Relaxed point defects in AgIn2Te2Sb (Cm)

Each is one defect in a periodic cell, named by the atoms that it adds and removes. Nearby atoms may have rearranged, and its site needn't be the most stable one. Unless it was free, the lattice is the bulk crystal's, which may come from another functional.

One Te vacancy (Ag8In16Sb8Te15, charge +2), relaxed in r2SCAN+rVV10:
47
Lattice="-2.7813 -9.1654 5.8622 -2.7813 9.1654 5.8622 -12.4099 0 -5.844" pbc="T T T"
Te -11.21 -0.004 -3.426
In -11.784 -2.342 -1.82
In -11.785 2.334 -1.822
Ag -7.73 -2.761 0.267
Ag -7.731 2.757 0.268
Sb -10.313 -2.264 0.515
Sb -10.313 2.257 0.514
Sb -2.647 -0.002 0.696
In -11.131 -4.554 1.897
In -3.433 -2.385 1.936
In -11.095 -0.003 1.943
In -3.435 2.382 1.934
In -11.129 4.547 1.895
Te -13.927 -4.58 2.394
Te -13.902 -0.003 2.415
Te -13.924 4.573 2.396
Te -6.23 -2.28 2.456
Te -6.231 2.276 2.456
In -14.543 -2.298 4.03
In -14.541 2.292 4.031
In -6.912 -4.581 4.069
In -6.95 -0.002 4.086
In -6.912 4.579 4.069
Te -9.69 -4.59 4.339
Te -9.691 4.583 4.339
Te -2.119 -6.886 4.4
Te -2.123 -2.27 4.418
Te -9.718 -0.003 4.398
Te -2.124 2.268 4.418
Te -2.12 6.881 4.401
Ag -2.736 -4.584 5.743
Ag -10.374 -2.304 5.738
Ag -10.374 2.298 5.74
Ag -2.734 4.579 5.746
Ag -2.799 -0.001 5.81
Sb -5.362 -4.579 6.356
Sb -13.009 -2.348 6.378
Sb -5.422 -0.002 6.39
Sb -13.009 2.34 6.382
Sb -5.361 4.575 6.356
In -14.175 -0.005 7.294
In -6.193 -2.31 7.747
In -6.192 2.306 7.746
Te -9.052 -2.317 8.221
Te -9.05 2.315 8.222
In -9.061 -0.001 9.849
Ag -5.617 -0.002 11.611

One Te vacancy (Ag8In16Sb8Te15, charge -2), relaxed in r2SCAN+rVV10:
47
Lattice="-2.7813 -9.1654 5.8622 -2.7813 9.1654 5.8622 -12.4099 0 -5.844" pbc="T T T"
Te -11.106 -0.005 -3.615
In -8.114 -0.014 -2.747
In -11.768 -2.217 -1.96
In -11.769 2.205 -1.959
In -5.049 0.008 -1.613
Ag -15.156 -4.593 0.003
Ag -7.652 -2.497 -0.044
Ag -7.646 2.5 -0.027
Ag -15.151 4.588 0.004
Sb -2.707 0.001 0.2
Sb -10.287 -2.269 0.419
Sb -10.283 2.259 0.417
In -10.949 -4.694 1.735
In -10.948 4.682 1.732
In -3.32 -2.197 1.788
In -3.318 2.199 1.787
In -11.006 -0.004 1.917
Te -6.198 -2.255 2.323
Te -6.193 2.255 2.333
Te -13.838 -0.004 2.391
Te -13.785 -4.549 2.457
Te -13.782 4.535 2.46
In -6.861 -4.606 3.951
In -6.921 -0.002 4.005
In -6.863 4.608 3.955
In -14.435 -2.249 4.165
In -14.434 2.235 4.17
Te -9.662 -4.536 4.299
Te -9.664 4.529 4.299
Te -17.249 -2.322 4.377
Te -2.118 -2.311 4.363
Te -9.695 -0.004 4.421
Te -17.249 2.318 4.376
Te -2.119 2.306 4.363
Ag -10.497 -2.342 5.846
Ag -2.799 -0.003 5.761
Ag -10.5 2.332 5.848
Sb -5.421 -4.554 6.343
Sb -5.417 4.557 6.345
Sb -5.45 -0.002 6.38
Sb -13.084 -1.964 6.592
Sb -13.085 1.952 6.6
In -6.309 -2.305 7.775
In -6.303 2.305 7.771
Te -9.111 -2.216 8.303
Te -9.105 2.218 8.3
Ag -5.61 -0.001 11.532

One Te vacancy (Ag8In16Sb8Te15, charge +1, atomic moments summing to 0.6 μB), loosely relaxed in r2SCAN+rVV10:
47
Lattice="-2.7813 -9.1654 5.8622 -2.7813 9.1654 5.8622 -12.4099 0 -5.844" pbc="T T T"
Te -11.226 -0.002 -3.433
In -11.807 -2.32 -1.798
In -11.809 2.315 -1.797
Ag -15.132 -4.629 -0.068
Ag -15.134 4.624 -0.066
Ag -7.726 -2.767 0.278
Ag -7.729 2.764 0.28
Sb -10.311 -2.26 0.525
Sb -10.312 2.25 0.525
Sb -2.729 -0.003 0.717
In -11.127 -4.562 1.895
In -11.128 4.553 1.894
In -3.424 -2.362 1.956
In -11.092 -0.005 1.965
In -3.424 2.358 1.955
Te -6.329 -6.782 2.337
Te -6.329 6.777 2.336
Te -13.922 -4.593 2.425
Te -13.909 -0.002 2.402
Te -13.921 4.588 2.425
Te -6.231 -2.271 2.469
Te -6.232 2.268 2.47
In -6.909 -4.592 4.043
In -14.573 -2.285 4.032
In -14.572 2.281 4.033
In -6.908 4.588 4.043
In -6.94 -0.002 4.087
Te -9.694 -4.598 4.331
Te -9.693 4.593 4.33
Te -9.719 -0.003 4.416
Te -2.142 -2.298 4.468
Te -2.144 2.293 4.467
Ag -10.401 -2.323 5.723
Ag -10.399 2.319 5.724
Ag -2.869 -0.003 5.806
Sb -5.362 -4.617 6.337
Sb -5.363 4.613 6.338
Sb -13.03 -2.332 6.375
Sb -5.487 -0.002 6.432
Sb -13.029 2.326 6.376
In -14.17 -0.003 7.353
In -6.286 -2.376 7.701
In -6.286 2.372 7.7
In -8.239 -0.003 9.688
Te -4.929 -2.276 10.224
Te -4.929 2.271 10.222
Ag -5.677 -0.002 11.608

One Te vacancy (Ag8In16Sb8Te15, charge -1, atomic moments summing to 0.6 μB), relaxed in r2SCAN+rVV10:
47
Lattice="-2.7813 -9.1654 5.8622 -2.7813 9.1654 5.8622 -12.4099 0 -5.844" pbc="T T T"
Te -10.959 -0.001 -3.597
In -7.867 -0.001 -3.269
In -11.733 -2.202 -1.953
In -11.734 2.2 -1.953
In -5.056 -0.003 -1.79
Ag -7.681 -2.645 0.16
Sb -2.828 -0.004 0.159
Ag -7.684 2.64 0.159
Sb -10.303 -2.257 0.448
Sb -10.306 2.253 0.448
In -11.018 -4.628 1.796
In -3.342 -2.199 1.788
In -3.342 2.192 1.788
In -11.02 4.625 1.796
In -11.053 -0.002 1.932
Te -13.837 -4.544 2.442
Te -6.182 -2.27 2.414
Te -13.884 -0.002 2.41
Te -6.182 2.264 2.412
Te -13.839 4.543 2.442
In -6.854 -4.621 4
In -6.855 4.614 3.999
In -14.512 -2.252 4.141
In -6.931 -0.002 4.051
In -14.513 2.249 4.141
Te -9.652 -4.58 4.306
Te -2.088 -2.27 4.332
Te -2.09 2.262 4.333
Te -9.652 4.576 4.305
Te -2.116 -6.85 4.409
Te -9.707 -0.002 4.416
Te -2.114 6.842 4.408
Ag -2.761 -4.531 5.81
Ag -10.374 -2.351 5.803
Ag -2.801 -0.004 5.77
Ag -10.376 2.348 5.801
Ag -2.763 4.524 5.81
Sb -5.418 -4.556 6.384
Sb -5.44 -0.003 6.403
Sb -5.419 4.55 6.384
Sb -12.996 -2.141 6.482
Sb -12.997 2.138 6.482
In -6.302 -2.294 7.794
In -6.304 2.287 7.795
Te -9.113 -2.23 8.3
Te -9.116 2.224 8.299
Ag -5.672 -0.005 11.603

One Sb vacancy (Ag8In16Sb7Te16, charge +3), relaxed in r2SCAN+rVV10:
47
Lattice="-2.7813 -9.1654 5.8622 -2.7813 9.1654 5.8622 -12.4099 0 -5.844" pbc="T T T"
Te -11.109 -0.001 -3.401
In -11.719 -2.295 -1.787
In -4.193 -0.003 -1.838
In -11.72 2.291 -1.786
Te -6.939 -0.002 -1.456
Ag -14.588 -0.001 -0.236
Ag -15.119 -4.652 -0.053
Ag -15.117 4.655 -0.057
Ag -7.607 -2.242 -0.011
Ag -0.031 0.003 0.039
Ag -7.609 2.237 -0.012
Sb -2.656 -0.004 0.455
Sb -10.245 -2.257 0.557
Sb -10.245 2.255 0.557
In -11.046 -4.593 1.839
In -11.046 4.59 1.84
In -3.355 -2.277 1.866
In -11.186 -0.001 1.909
In -3.358 2.268 1.868
Te -6.341 -6.851 2.393
Te -13.856 -4.621 2.404
Te -6.194 -2.426 2.384
Te -13.981 -0.002 2.423
Te -6.197 2.421 2.383
Te -13.856 4.617 2.403
Te -6.34 6.846 2.392
In -7.344 -0.003 3.098
In -14.417 -2.345 4.029
In -14.418 2.341 4.027
In -7.133 -4.603 4.117
In -7.134 4.599 4.116
Te -9.866 -4.633 4.406
Te -2.107 -2.378 4.38
Te -9.752 -0.004 4.417
Te -2.107 2.375 4.381
Te -9.867 4.625 4.408
Te -17.198 -2.2 4.49
Te -17.197 2.204 4.491
Ag -10.387 -2.324 5.761
Ag -10.387 2.315 5.762
Sb -5.372 -4.595 6.284
Sb -5.371 4.585 6.282
Sb -13.002 -2.25 6.404
Sb -13.003 2.248 6.402
In -13.879 0 7.799
In -6.372 -2.905 8.216
In -6.372 2.897 8.214

One Sb vacancy (Ag8In16Sb7Te16, charge -3), relaxed in r2SCAN+rVV10:
47
Lattice="-2.7813 -9.1654 5.8622 -2.7813 9.1654 5.8622 -12.4099 0 -5.844" pbc="T T T"
Te -11.134 -0.001 -3.436
In -4.117 -0.001 -1.896
In -11.841 -2.309 -1.787
In -11.84 2.306 -1.788
Te -6.919 -0.002 -1.45
Ag -14.748 0.001 -0.205
Ag -7.614 -2.326 -0.051
Ag -7.615 2.323 -0.052
Sb -10.29 -2.291 0.532
Sb -2.686 0 0.507
Sb -10.291 2.286 0.533
In -3.565 -2.348 1.762
In -3.565 2.347 1.763
In -11.063 -4.587 1.984
In -11.116 -0.002 1.971
In -11.065 4.584 1.983
Te -13.921 -4.581 2.417
Te -6.332 -2.252 2.443
Te -6.332 2.249 2.441
Te -13.923 4.578 2.417
Te -14 -0.001 2.458
In -6.758 -4.643 3.974
In -6.765 4.634 3.98
In -14.667 -2.32 4.135
In -14.665 2.317 4.136
Te -2.222 -6.85 4.33
Te -2.225 6.846 4.329
Te -9.602 -4.576 4.404
Te -2.236 -2.382 4.354
Te -9.735 -0.002 4.389
Te -2.234 2.383 4.355
Te -9.608 4.569 4.406
In -6.769 -0.001 4.639
Ag -2.982 -4.663 5.837
Ag -2.988 4.662 5.838
Ag -10.354 -2.28 5.858
Ag -10.356 2.274 5.862
Sb -13.024 -2.315 6.392
Sb -13.025 2.312 6.394
Sb -5.585 -4.399 6.479
Sb -5.59 4.393 6.485
In -5.898 -1.572 7.347
In -5.877 1.56 7.344
In -13.834 -0.003 7.783
Te -8.859 -2.225 8.23
Te -8.848 2.215 8.225
Ag -5.581 -0.002 11.608

One Sb vacancy (Ag8In16Sb7Te16, charge +1), relaxed in r2SCAN+rVV10:
47
Lattice="-2.7813 -9.1654 5.8622 -2.7813 9.1654 5.8622 -12.4099 0 -5.844" pbc="T T T"
Te -11.119 0.024 -3.458
In -11.733 -2.298 -1.816
In -4.151 0.073 -1.829
In -11.773 2.291 -1.779
Te -6.918 -0.062 -1.469
Ag -14.56 -0.023 -0.188
Ag -7.6 2.212 -0.081
Ag -7.506 -2.239 0.189
Sb -10.206 -2.29 0.522
Sb -2.661 -0.084 0.515
Sb -10.229 2.336 0.54
In -11.052 -4.585 1.892
In -3.601 -2.335 1.922
In -10.953 0.015 1.919
In -3.529 2.182 1.894
In -11.067 4.6 1.974
Te -13.897 -4.652 2.34
Te -13.816 -0.009 2.446
Te -13.906 4.576 2.401
Te -6.34 2.29 2.45
Te -6.3 -1.99 2.73
In -6.991 4.671 3.945
In -6.959 -4.469 3.997
In -14.426 -2.36 3.991
In -14.668 2.281 4.025
Te -9.717 -4.653 4.395
Te -2.126 -2.39 4.364
Te -9.682 -0.013 4.448
Te -2.179 2.366 4.394
Te -17.209 -2.166 4.479
Te -9.733 4.663 4.48
In -6.877 0.451 4.705
Ag -2.727 -4.763 5.656
Ag -10.431 -2.35 5.706
Ag -10.427 2.299 5.746
Ag -2.818 -8.987 5.784
Ag -2.819 4.691 5.785
Sb -5.378 -4.734 6.3
Sb -13.08 2.305 6.313
Sb -5.484 4.615 6.284
Sb -13.038 -2.297 6.404
In -6.383 2.113 7.225
In -13.843 0.033 7.76
In -6.324 -2.936 8.172
Te -9.053 -2.203 8.154
Te -9.096 2.349 8.219
Te -5.066 2.191 9.835

One Sb vacancy (Ag8In16Sb7Te16, charge -1), relaxed in r2SCAN+rVV10:
47
Lattice="-2.7813 -9.1654 5.8622 -2.7813 9.1654 5.8622 -12.4099 0 -5.844" pbc="T T T"
Te -11.147 -0.004 -3.489
In -11.754 -2.295 -1.785
In -4.145 -0.002 -1.84
In -11.758 2.285 -1.784
Te -6.931 -0.007 -1.442
Ag -14.528 -0.007 -0.117
Ag -7.49 -2.267 0.12
Ag -7.494 2.258 0.11
Sb -10.194 -2.329 0.547
Sb -2.653 0.002 0.528
Sb -10.194 2.319 0.546
In -3.599 -2.244 1.923
In -3.597 2.247 1.923
In -11.062 -4.595 1.991
In -10.861 -0.005 1.983
In -11.057 4.587 1.991
Te -13.921 -4.619 2.373
Te -13.919 4.608 2.37
Te -13.748 -0.008 2.513
Te -6.316 -2.103 2.683
Te -6.317 2.103 2.679
In -6.873 -4.603 3.978
In -14.694 -2.318 4.031
In -14.693 2.304 4.024
In -6.87 4.606 3.971
Te -2.154 -2.379 4.409
Te -2.158 2.367 4.413
Te -9.66 -4.632 4.46
Te -9.61 -0.003 4.531
Te -9.655 4.628 4.461
In -6.784 0.02 5.203
Ag -2.803 -4.787 5.687
Ag -2.8 4.779 5.687
Ag -10.474 -2.319 5.778
Ag -10.479 2.314 5.768
Sb -13.12 -2.322 6.344
Sb -13.124 2.313 6.342
Sb -5.439 4.725 6.348
Sb -5.439 -4.719 6.351
In -6.291 -2.158 7.155
In -6.31 2.176 7.17
In -13.848 -0.004 7.768
Te -9.059 -2.269 8.202
Te -9.076 2.271 8.202
Te -5.073 -2.195 9.873
Te -5.074 2.19 9.872
Ag -5.577 -0.004 11.533

One Sb vacancy (Ag8In16Sb7Te16, charge +2, atomic moments summing to 0.6 μB), relaxed in r2SCAN+rVV10:
47
Lattice="-2.7813 -9.1654 5.8622 -2.7813 9.1654 5.8622 -12.4099 0 -5.844" pbc="T T T"
Te -11.062 -0.001 -3.402
In -11.687 -2.296 -1.781
In -4.13 -0.003 -1.81
In -11.691 2.294 -1.781
Te -14.475 -2.369 -1.472
Te -6.895 -0.002 -1.455
Te -14.48 2.361 -1.472
Ag -14.605 -0.004 -0.232
Ag -15.074 -4.628 -0.033
Ag -15.075 4.622 -0.034
Ag -0.05 -0.003 0.062
Ag -7.584 -2.195 0.16
Ag -7.585 2.191 0.161
Sb -2.672 -0.002 0.532
Sb -10.279 -2.235 0.606
Sb -10.28 2.231 0.606
In -10.996 -4.604 1.899
In -3.403 -2.319 1.876
In -3.406 2.316 1.874
In -10.995 4.601 1.899
In -11.283 -0.003 2.023
In -7.781 -0.003 2.174
Te -13.825 -4.609 2.429
Te -13.825 4.608 2.427
Te -14.084 0 2.45
Te -6.135 -2.431 2.575
Te -6.137 2.427 2.577
In -7.085 -4.647 4.077
In -14.479 -2.356 4.071
In -14.477 2.355 4.071
In -7.085 4.643 4.081
Te -9.66 -0.002 4.351
Te -9.823 -4.706 4.467
Te -17.264 -2.213 4.478
Te -17.262 2.208 4.479
Te -9.823 4.703 4.468
Ag -10.363 -2.303 5.658
Ag -10.361 2.298 5.658
Sb -5.339 -4.602 6.265
Sb -5.338 4.598 6.268
Sb -12.969 -2.268 6.393
Sb -12.967 2.264 6.394
In -13.821 -0.002 7.79
In -6.416 -2.939 8.172
Te -9.142 -2.269 8.21
Te -9.14 2.262 8.21
In -6.416 2.937 8.176

One In vacancy (Ag8In15Sb8Te16, charge -3), relaxed in r2SCAN+rVV10:
47
Lattice="-2.7813 -9.1654 5.8622 -2.7813 9.1654 5.8622 -12.4099 0 -5.844" pbc="T T T"
In -8.201 -0.002 -3.614
Te -11.151 -0.002 -3.527
In -11.763 -2.265 -1.82
In -11.765 2.26 -1.82
Te -6.431 -0.001 -1.463
Ag -7.542 -2.133 -0.134
Ag -7.542 2.133 -0.138
Sb -3.125 -0.003 0.014
Ag -0.394 0.003 -0.005
Sb -10.196 -2.288 0.5
Sb -10.196 2.282 0.498
In -3.397 -2.113 1.79
In -3.398 2.109 1.788
In -10.978 -4.611 1.908
In -11.016 -0.002 1.928
In -10.977 4.605 1.908
Te -13.844 -4.576 2.42
Te -6.267 -2.304 2.415
Te -13.868 -0.002 2.425
Te -6.268 2.301 2.414
Te -13.844 4.571 2.419
Te -6.297 -7.008 2.538
Te -6.296 7.003 2.535
In -6.874 -4.66 3.983
In -6.917 -0.001 4.027
In -6.875 4.658 3.983
In -14.572 -2.289 4.116
In -14.572 2.285 4.116
Te -9.675 -4.593 4.424
Te -2.135 -2.298 4.371
Te -9.706 0.001 4.445
Te -2.138 2.296 4.37
Te -9.676 4.592 4.426
Ag -2.805 -4.615 5.782
Ag -2.83 -0.001 5.795
Ag -2.805 4.615 5.781
Ag -10.326 -2.33 5.922
Ag -10.328 2.331 5.927
Sb -5.451 -4.618 6.392
Sb -13.018 -2.205 6.431
Sb -5.479 -0.002 6.412
Sb -13.02 2.201 6.432
Sb -5.452 4.614 6.391
In -6.369 -2.343 7.738
In -6.369 2.34 7.737
Te -4.945 2.23 10.25
Te -4.945 -2.229 10.251

One In vacancy (Ag8In15Sb8Te16, charge -2, atomic moments summing to 0.5 μB), relaxed in r2SCAN+rVV10:
47
Lattice="-2.7813 -9.1654 5.8622 -2.7813 9.1654 5.8622 -12.4099 0 -5.844" pbc="T T T"
In -8.114 -0.002 -3.648
Te -11.11 -0.002 -3.511
In -11.781 -2.264 -1.826
In -11.782 2.26 -1.826
Te -6.396 -0.001 -1.379
Ag -7.568 -2.145 -0.134
Ag -0.297 0 -0.078
Ag -7.57 2.142 -0.134
Sb -3.09 -0.001 -0.004
Sb -10.213 -2.287 0.494
Sb -10.214 2.284 0.494
In -3.471 -2.159 1.752
In -3.471 2.157 1.753
In -10.994 -4.584 1.945
In -11.017 -0.002 1.935
In -10.995 4.581 1.945
Te -13.857 -4.557 2.428
Te -6.301 -2.295 2.414
Te -13.868 -0.001 2.426
Te -6.302 2.291 2.414
Te -13.857 4.551 2.428
Te -6.288 -7.002 2.55
Te -6.287 7.001 2.55
In -6.871 -4.651 3.98
In -6.872 4.649 3.978
In -14.566 -2.273 4.126
In -6.926 -0.002 4.053
In -14.566 2.269 4.127
Te -2.163 -2.269 4.309
Te -2.163 2.267 4.311
Te -2.167 -6.884 4.387
Te -9.671 -4.6 4.446
Te -9.671 4.596 4.446
Te -2.167 6.883 4.387
Te -9.717 -0.001 4.454
Ag -2.79 -4.561 5.784
Ag -2.818 -0.002 5.794
Ag -2.791 4.56 5.783
Ag -10.317 -2.329 5.935
Ag -10.317 2.326 5.936
Sb -5.44 -4.596 6.379
Sb -13.001 -2.25 6.443
Sb -5.461 0 6.419
Sb -13.001 2.246 6.444
Sb -5.442 4.595 6.376
In -6.368 -2.337 7.738
In -6.367 2.337 7.738

One interstitial Te atom (Ag8In16Sb8Te17, charge -2), loosely relaxed in r2SCAN+rVV10:
49
Lattice="-2.7813 -9.1654 5.8622 -2.7813 9.1654 5.8622 -12.4099 0 -5.844" pbc="T T T"
Ag -12.329 -0.209 -5.577
Te -11.194 0.603 -3.114
In -11.674 -2.303 -2.012
In -4.168 -0.033 -1.812
In -11.994 2.73 -1.643
Te -14.447 -2.293 -1.509
Te -6.949 -0.038 -1.385
Ag -7.741 2.304 -0.13
Ag -7.668 -2.299 0.035
Ag -15.107 4.785 0.296
Sb -10.335 -2.292 0.441
Sb -2.637 -0.046 0.532
Sb -10.339 2.501 0.573
Te -13.024 6.867 1.469
In -11.129 -4.659 1.751
In -11.129 0.074 1.753
In -3.53 -2.294 1.933
In -3.398 2.307 1.88
In -11.039 4.825 1.947
In -11.053 8.925 1.956
Te -6.265 2.402 2.284
Te -13.931 -4.442 2.354
Te -13.93 -0.143 2.351
Te -6.321 -2.293 2.461
Te -13.976 3.971 2.756
In -6.903 -4.716 3.941
In -6.901 0.132 3.939
In -6.948 4.613 4.054
Te -9.66 -4.699 4.223
In -14.352 -2.292 4.179
Te -9.656 0.111 4.223
In -14.776 1.843 4.223
Te -2.351 -7.083 4.495
Te -2.351 2.499 4.494
Te -9.729 4.609 4.471
Ag -9.861 -2.295 5.453
Ag -2.746 -4.609 5.664
Ag -2.747 0.024 5.662
Ag -10.522 2.271 5.732
Sb -5.402 -4.602 6.264
Sb -12.418 -2.287 6.257
Sb -5.403 0.016 6.264
Sb -13.121 2.076 6.439
Sb -5.416 4.623 6.396
In -6.217 -2.293 7.612
In -6.178 2.272 7.742
Te -9.045 2.181 8.145
Te -9.052 -2.295 8.197
Te -4.876 -2.296 10.074

One interstitial Te atom (Ag8In16Sb8Te17, charge -1, atomic moments summing to 0.6 μB), loosely relaxed in r2SCAN+rVV10:
49
Lattice="-2.7813 -9.1654 5.8622 -2.7813 9.1654 5.8622 -12.4099 0 -5.844" pbc="T T T"
Ag -12.387 -0.165 -5.659
Te -11.229 0.491 -3.201
In -11.631 -2.314 -2.016
In -4.161 -0.015 -1.815
In -12.077 2.614 -1.704
Te -14.429 -2.293 -1.511
Te -6.934 -0.043 -1.39
Ag -7.713 2.277 -0.094
Ag -7.698 -2.301 0.009
Ag -15.158 4.742 0.206
Sb -10.352 -2.293 0.475
Sb -2.669 -0.061 0.534
Sb -10.349 2.387 0.469
Te -12.615 6.857 1.548
In -11.165 -4.639 1.795
In -11.169 0.052 1.796
In -3.452 2.288 1.849
In -10.862 4.694 1.901
In -3.546 -2.296 1.959
Te -13.974 -4.504 2.346
Te -13.976 -0.076 2.349
Te -6.305 2.349 2.332
Te -6.348 -2.293 2.44
Te -14.001 4.071 2.661
In -6.931 -4.657 3.991
In -6.925 0.073 3.989
In -14.296 -2.291 4.117
In -6.94 4.597 4.056
In -14.87 1.967 4.168
Te -9.702 -4.707 4.262
Te -9.696 0.119 4.259
Te -17.201 -2.293 4.373
Te -2.424 -7.034 4.47
Te -2.413 2.449 4.468
Te -9.716 4.61 4.463
Ag -9.703 -2.293 5.496
Ag -2.801 -4.57 5.66
Ag -2.794 -0.012 5.661
Ag -10.499 2.294 5.766
Sb -12.356 -2.269 6.192
Sb -5.437 -4.578 6.322
Sb -5.43 -0.011 6.321
Sb -13.133 2.185 6.337
Sb -5.441 4.638 6.4
In -6.233 2.289 7.708
In -6.172 -2.293 7.766
In -13.703 -0.094 7.796
Te -9.021 -2.293 8.243
Te -9.088 2.236 8.192

One interstitial Sb atom (Ag8In16Sb9Te16, charge +1), relaxed in r2SCAN+rVV10:
49
Lattice="-2.7813 -9.1654 5.8622 -2.7813 9.1654 5.8622 -12.4099 0 -5.844" pbc="T T T"
Te -11.076 -0.002 -3.413
In -4.193 0.006 -1.891
In -11.759 -2.293 -1.824
In -11.724 2.209 -1.69
Te -6.939 -0.018 -1.466
Ag -15.119 -4.585 -0.107
Ag -7.618 -2.289 -0.075
Ag -15.122 0.003 -0.114
Ag -7.476 2.32 -0.143
Sb -2.72 0.105 0.449
Sb -10.245 -2.292 0.498
Sb -10.092 2.368 0.533
In -3.47 -2.291 1.64
Sb -14.75 -2.288 1.677
In -10.809 -4.638 1.897
In -10.805 0.052 1.898
In -3.506 2.328 1.902
In -11.046 4.606 1.919
Te -6.239 -2.292 2.348
Te -13.605 -4.903 2.361
Te -13.603 0.326 2.355
Te -6.302 2.273 2.393
Te -13.858 4.583 2.447
In -6.807 -4.534 4.046
In -6.806 -0.048 4.046
In -6.976 4.577 3.972
Te -2.15 -2.292 4.126
In -14.504 2.372 4.172
Te -9.578 -4.537 4.424
In -15.339 -2.296 4.435
Te -9.578 -0.049 4.428
Te -2.102 2.297 4.36
Te -9.722 4.602 4.399
Te -2.872 6.876 4.663
Ag -10.573 -2.294 5.686
Ag -10.261 2.262 5.722
Ag -2.833 -8.978 5.938
Ag -2.832 4.397 5.934
Sb -13.217 -2.295 6.248
Sb -5.501 4.479 6.311
Sb -5.358 -4.548 6.434
Sb -5.357 -0.033 6.434
Sb -12.877 2.208 6.399
In -6.363 -2.29 7.787
In -13.828 -0.031 7.779
In -6.286 2.257 7.767
Te -9.22 -2.292 8.158
Te -9.083 2.312 8.255
Te -4.883 2.288 10.226

One interstitial Sb atom (Ag8In16Sb9Te16, charge -1), loosely relaxed in r2SCAN+rVV10:
49
Lattice="-2.7813 -9.1654 5.8622 -2.7813 9.1654 5.8622 -12.4099 0 -5.844" pbc="T T T"
In -8.31 -0.01 -3.856
Te -11.102 0.009 -3.307
In -11.793 -2.347 -1.731
In -11.786 2.201 -1.57
Te -6.878 0.106 -1.431
Ag -7.348 -2.229 -0.15
Ag -7.713 2.281 0.051
Ag -15.282 -0.175 0.216
Ag -0.149 0.29 0.236
Sb -9.985 -2.232 0.414
Sb -2.806 0.143 0.498
Sb -10.314 6.85 0.648
Sb -10.314 2.165 0.755
Te -13.202 -3.715 1.307
In -3.561 -2.247 1.677
In -10.665 -4.644 1.757
In -11.106 -0.202 2.014
In -11.117 4.538 1.995
In -3.464 2.334 2.096
Te -6.317 -6.775 2.377
Te -6.318 -2.349 2.431
Te -13.952 4.544 2.441
Te -6.312 2.287 2.46
Te -6.345 6.84 2.451
Te -13.928 -0.166 2.615
Sb -15.255 -4.727 2.847
In -6.92 -9.068 3.944
In -6.911 -0.062 4.043
Te -2.198 -2.05 4.116
In -14.537 2.226 4.06
In -6.98 4.551 4.095
In -7.013 -4.588 4.244
Te -9.84 -4.646 4.439
In -14.85 -2.412 4.363
Te -9.669 -0.142 4.459
Te -9.736 4.534 4.471
Te -2.245 2.126 4.644
Te -2.443 7.123 4.677
Ag -2.87 -4.448 5.226
Ag -10.312 2.17 5.745
Ag -2.784 4.599 5.726
Ag -10.467 -2.377 5.863
Sb -12.94 2.133 6.334
Sb -5.528 -0.081 6.446
Sb -5.435 4.55 6.384
Sb -5.303 -4.58 6.505
In -6.286 2.263 7.757
In -6.274 -2.332 7.931
Te -4.919 2.265 10.23

One interstitial Sb atom (Ag8In16Sb9Te16, charge -3), relaxed in r2SCAN+rVV10:
49
Lattice="-2.7813 -9.1654 5.8622 -2.7813 9.1654 5.8622 -12.4099 0 -5.844" pbc="T T T"
Ag -12.418 0.127 -5.551
In -8.453 -0.002 -3.818
Te -11.162 0.125 -3.127
In -11.738 -2.296 -1.903
Te -6.96 0.041 -1.379
In -12.06 3.551 -1.328
Ag -7.776 -2.26 -0.079
Ag -7.616 2.379 -0.068
Sb -10.398 -2.335 0.529
Sb -2.738 0.081 0.475
Sb -10.266 2.31 0.465
Sb -10.261 6.94 0.74
Te -13.83 -5.491 1.822
In -11.12 -4.71 1.823
In -3.489 -2.264 1.775
In -11.131 0.058 1.824
In -3.596 2.349 1.852
Sb -14.333 -2.544 2.006
In -10.913 4.545 2.05
Te -13.887 0.441 2.202
Te -6.325 -2.305 2.332
Te -6.407 -6.948 2.434
Te -6.396 2.314 2.443
Te -13.84 4.598 2.383
In -7.077 -4.555 3.995
In -7.014 -0.077 4.003
In -6.96 4.692 4.008
In -6.992 8.995 3.986
In -14.542 2.393 4.097
Te -2.145 -2.302 4.229
Te -2.173 2.32 4.248
Te -9.779 -0.148 4.344
Te -9.847 -4.494 4.377
Te -9.7 4.553 4.585
In -14.978 -2.853 4.719
Te -2.563 6.941 4.665
Ag -2.915 -4.716 5.299
Ag -2.796 0.037 5.585
Ag -10.346 2.135 5.74
Ag -2.967 4.427 5.848
Ag -10.394 -2.295 6.056
Sb -5.464 -4.649 6.232
Sb -5.428 -0.006 6.256
Sb -12.967 2.154 6.387
Sb -5.591 4.499 6.412
In -4.843 -2.345 7.739
In -6.391 2.164 7.696
Te -8.783 -2.328 8.297
Te -4.919 2.049 10.087

One interstitial Sb atom (Ag8In16Sb9Te16, charge +2, atomic moments summing to 0.5 μB), loosely relaxed in r2SCAN+rVV10:
49
Lattice="-2.7813 -9.1654 5.8622 -2.7813 9.1654 5.8622 -12.4099 0 -5.844" pbc="T T T"
Te -11.118 -0.079 -3.47
In -4.223 0.043 -1.766
In -11.71 2.145 -1.766
In -11.627 -2.291 -1.723
Te -14.497 -6.901 -1.427
Te -6.986 0.035 -1.443
Te -14.496 2.319 -1.43
Ag -7.602 -2.288 -0.134
Ag -7.579 2.313 -0.032
Sb -2.593 -0.029 0.489
Sb -10.204 2.308 0.545
Sb -10.198 -2.289 0.625
In -3.546 -2.288 1.829
In -3.437 2.201 1.94
In -11.069 4.579 1.918
In -10.969 -4.621 1.956
In -10.971 0.044 1.951
Te -6.323 -2.293 2.361
Te -6.254 2.319 2.4
Te -13.9 4.666 2.39
Te -13.78 -4.743 2.5
Te -13.78 0.163 2.502
Te -6.518 6.875 2.456
In -6.942 -4.603 3.953
In -6.941 0.021 3.952
In -14.44 -2.291 4.068
In -14.492 2.443 4.098
In -7.003 4.543 4.098
Te -2.087 -2.291 4.337
Te -9.764 4.55 4.424
Te -9.678 -4.581 4.458
Te -9.678 0.001 4.453
Ag -2.743 4.64 5.735
Ag -2.811 -4.693 5.809
Ag -10.393 -2.288 5.756
Ag -2.812 0.112 5.812
Ag -10.359 2.269 5.831
Sb -5.57 -4.618 6.381
Sb -13.004 -2.291 6.422
Sb -5.57 0.038 6.384
Sb -12.983 2.281 6.409
Sb -5.374 4.618 6.353
Sb -3.402 -2.291 7.072
In -6.561 -2.29 7.721
In -13.85 0.007 7.774
In -6.215 2.386 7.804
Te -9.033 2.266 8.262
Te -4.901 -2.291 10.118
Ag -5.523 -0.058 11.6
